Relaxed structures from a DFT study of these cases:
- solid Al(C8H13O3)3 (C8H13O3 has SMILES CC([O-])=CC(=O)OC(C)(C)C); molecular crystal, 4 formula units per primitive cell
- gaseous Al(C8H13O3)3 (C8H13O3 has SMILES CC([O-])=CC(=O)OC(C)(C)C); 4 formula units per primitive cell

They can include metastable forms, forms that only their symmetry keeps from distorting, and reference structures, such as a clean host or a free molecule. Many lattices were held, and may come from another functional.

The crystal (Al(C8H13O3)3), relaxed in rev-vdW-DF2 with the lattice free:
{"group": "P2_1/c", "cell": {"a": 9.395, "b": 15.895, "c": 18.186, "beta": 108.75}, "sites": [["Al", "4e", 0.4407, 0.2465, 0.6328], ["C", "4e", 0.0557, 0.7127, 0.0138], ["C", "4e", 0.0824, 0.7262, 0.8819], ["C", "4e", 0.1039, 0.6331, 0.6946], ["C", "4e", 0.1352, 0.62, 0.2217], ["C", "4e", 0.1461, 0.009, 0.1441], ["C", "4e", 0.1579, 0.7418, 0.9684], ["C", "4e", 0.158, 0.0318, 0.6893], ["C", "4e", 0.2043, 0.6666, 0.4865], ["C", "4e", 0.2117, 0.559, 0.7049], ["C", "4e", 0.2342, 0.2318, 0.3055], ["C", "4e", 0.2365, 0.0515, 0.4791], ["C", "4e", 0.2429, 0.5502, 0.2161], ["C", "4e", 0.2484, 0.0701, 0.965], ["C", "4e", 0.2549, 0.5205, 0.7861], ["C", "4e", 0.335, 0.5724, 0.1633], ["C", "4e", 0.3416, 0.2345, 0.7666], ["C", "4e", 0.3523, 0.1054, 0.0396], ["C", "4e", 0.3564, 0.1138, 0.5205], ["C", "4e", 0.4076, 0.6859, 0.9716], ["C", "4e", 0.4387, 0.6483, 0.7271], ["C", "4e", 0.4399, 0.5861, 0.3393], ["C", "4e", 0.4576, 0.1811, 0.8073], ["C", "4e", 0.4683, 0.0566, 0.0872], ["C", "4e", 0.4805, 0.1246, 0.4954], ["H", "4e", 0.003, 0.1113, 0.7994], ["H", "4e", 0.0251, 0.6461, 0.001], ["H", "4e", 0.0303, 0.245, 0.1359], ["H", "4e", 0.0374, 0.03, 0.1487], ["H", "4e", 0.0454, 0.6264, 0.1655], ["H", "4e", 0.0491, 0.2497, 0.5034], ["H", "4e", 0.0679, 0.6582, 0.8703], ["H", "4e", 0.0721, 0.0222, 0.6321], ["H", "4e", 0.0794, 0.6605, 0.6363], ["H", "4e", 0.0825, 0.6043, 0.2661], ["H", "4e", 0.1009, 0.0518, 0.7306], ["H", "4e", 0.102, 0.6273, 0.4689], ["H", "4e", 0.1131, 0.7197, 0.0766], ["H", "4e", 0.1203, 0.2438, 0.7758], ["H", "4e", 0.1272, 0.5158, 0.5852], ["H", "4e", 0.1315, 0.0766, 0.9649], ["H", "4e", 0.1483, 0.7472, 0.3474], ["H", "4e", 0.151, 0.6818, 0.7385], ["H", "4e", 0.1517, 0.0844, 0.4312], ["H", "4e", 0.1549, 0.0105, 0.2928], ["H", "4e", 0.1795, 0.0273, 0.5189], ["H", "4e", 0.1931, 0.6806, 0.2365], ["H", "4e", 0.2213, 0.0638, 0.1531], ["H", "4e", 0.2281, 0.1628, 0.2993], ["H", "4e", 0.2335, 0.0824, 0.6835], ["H", "4e", 0.2577, 0.1072, 0.9155], ["H", "4e", 0.2587, 0.5823, 0.1039], ["H", "4e", 0.2611, 0.6575, 0.5491], ["H", "4e", 0.268, 0.248, 0.3675], ["H", "4e", 0.2721, 0.0039, 0.9563], ["H", "4e", 0.2792, 0.6455, 0.4545], ["H", "4e", 0.2821, 0.5009, 0.9542], ["H", "4e", 0.2957, 0.5678, 0.832], ["H", "4e", 0.3422, 0.0278, 0.2928], ["H", "4e", 0.4008, 0.6302, 0.1816], ["H", "4e", 0.4102, 0.5196, 0.162], ["H", "4e", 0.4672, 0.1616, 0.8661], ["H", "4e", 0.4811, 0.5083, 0.5716], ["H", "4e", 0.4931, 0.0851, 0.449], ["O", "4e", 0.2915, 0.6856, 0.9996], ["O", "4e", 0.3155, 0.2424, 0.1949], ["O", "4e", 0.3217, 0.1817, 0.0553], ["O", "4e", 0.3324, 0.1549, 0.577], ["O", "4e", 0.3443, 0.5288, 0.2955], ["O", "4e", 0.3458, 0.5886, 0.6854], ["O", "4e", 0.4115, 0.7384, 0.9195], ["O", "4e", 0.4298, 0.6715, 0.7925], ["O", "4e", 0.4443, 0.6601, 0.3134]]}

A free molecule (1 Al, 24 C, 39 H and 9 O atoms), relaxed in rev-vdW-DF2:
73
pbc="F F F"
H -1.831 3.791 -1.802
H 1.774 -2.697 -3.248
H 3.112 1.016 3.202
H 1.009 4.006 -3.812
H -0.776 4.181 -3.896
H 0.04 2.724 -4.552
H 4.578 -0.628 -3.2
H 4.127 -2.364 -3.261
H 4.739 -1.623 -1.746
H 4.312 3.457 1.023
H 3.922 3.205 2.758
H 2.831 4.154 1.694
H -4.516 2.882 1.618
H -3.474 4.175 2.272
H -3.954 2.804 3.313
H -0.346 2.084 2.477
H -1.011 3.733 2.678
H -1.499 2.433 3.794
H -3.524 0.603 1.09
H -3.071 0.491 2.81
H -1.832 0.24 1.547
H -2.052 0.177 -2.521
H -3.582 -0.563 -3.069
H -2.158 -0.578 -4.14
H -2.017 -3.084 -0.627
H -3.5 -2.128 -0.889
H -1.977 -1.302 -0.452
H -3.839 -3.075 -3.207
H -2.42 -4.121 -2.911
H -2.475 -3.083 -4.362
H -0.592 -1.754 3.247
H -0.645 -3.344 2.443
H -0.428 -1.863 1.468
H 1.739 -2.716 0.443
H 1.639 -4.247 1.357
H 3.083 -3.215 1.514
H 2.749 -3.302 4.026
H 1.244 -4.25 3.855
H 1.229 -2.7 4.745
O -2.21 2.833 0.481
O -0.644 -2.269 -2.753
O 1.967 -1.177 2.809
O -0.391 1.518 0.154
O 0.001 -0.495 -1.496
O 1.308 -0.39 0.786
O 0.916 1.924 -2.186
O 2.666 0.001 -1.487
O 2.225 2.084 0.161
C -1.178 2.415 -0.28
C 0.317 -1.471 -2.244
C 1.934 -0.204 1.876
C -1.08 3.049 -1.541
C 1.635 -1.824 -2.614
C 2.631 0.975 2.227
C -0.034 2.769 -2.418
C 2.733 -1.063 -2.217
C 2.739 2.049 1.346
C 0.048 3.473 -3.744
C 4.12 -1.459 -2.642
C 3.502 3.282 1.747
C -3.672 3.093 2.29
C -1.24 2.659 2.748
C -2.725 0.816 1.816
C -2.485 -0.654 -3.091
C -2.406 -2.133 -1.024
C -2.745 -3.144 -3.298
C -0.176 -2.348 2.418
C 1.988 -3.203 1.394
C 1.661 -3.233 3.884
C -2.432 2.316 1.855
C -2.087 -2.012 -2.513
C 1.335 -2.502 2.584
Al 1.17 0.808 -0.708

A free molecule (1 Al, 24 C, 39 H and 9 O atoms), relaxed in rev-vdW-DF2:
73
pbc="F F F"
H -1.499 -1.794 3.93
H -3.452 0.849 -2.877
H 2.533 3.738 0.725
H -4.027 0.607 3.883
H -3.765 -1.137 4.216
H -4.532 -0.595 2.687
H -2.58 4.136 -2.087
H -4.006 3.796 -1.096
H -3.929 3.175 -2.779
H 0.118 4.737 3.034
H 1.899 4.654 2.824
H 1.037 3.475 3.868
H 2.399 -3.823 3.289
H 2.808 -2.566 4.489
H 3.954 -2.95 3.173
H 2.451 0.35 2.128
H 2.74 -0.118 3.831
H 3.959 -0.489 2.586
H 1.744 -3.155 0.928
H 3.345 -2.383 0.787
H 1.871 -1.443 0.419
H -3.644 -2.962 -0.382
H -2.098 -2.474 0.376
H -2.32 -4.144 -0.214
H -0.15 -2.387 -2.852
H -0.152 -3.792 -1.755
H -0.039 -2.142 -1.082
H -2.334 -4.661 -2.69
H -2.282 -3.318 -3.869
H -3.727 -3.553 -2.847
H 3.316 -0.128 -1.687
H 2.567 -0.475 -3.267
H 1.539 -0.308 -1.815
H 0.15 1.543 -2.874
H 1.098 1.473 -4.385
H 0.965 3.01 -3.494
H 3.497 3.143 -3.538
H 3.626 1.552 -4.341
H 4.47 1.844 -2.794
O 0.838 -1.796 3.028
O -2.522 -1.376 -2.2
O 2.399 2.347 -1.354
O 0.195 -0.196 1.554
O -1.465 -0.334 -0.485
O 0.516 1.4 -0.515
O -2.363 0.66 1.831
O -1.984 2.317 -0.256
O -0.32 2.413 1.857
C -0.099 -0.974 2.514
C -2.229 -0.264 -1.497
C 1.469 2.23 -0.385
C -1.37 -1.072 3.127
C -2.831 0.919 -1.986
C 1.663 3.084 0.726
C -2.427 -0.244 2.753
C -2.678 2.14 -1.332
C 0.753 3.129 1.78
C -3.76 -0.364 3.438
C -3.347 3.375 -1.871
C 0.982 4.062 2.937
C 2.889 -2.848 3.429
C 2.878 -0.421 2.782
C 2.295 -2.212 1.074
C -2.55 -3.086 -0.414
C -0.493 -2.751 -1.871
C -2.629 -3.617 -2.869
C 2.436 0.07 -2.319
C 1.048 1.918 -3.379
C 3.557 2.058 -3.367
C 2.241 -1.79 2.541
C -2.019 -2.715 -1.799
C 2.324 1.565 -2.615
Al -0.943 1.089 0.694
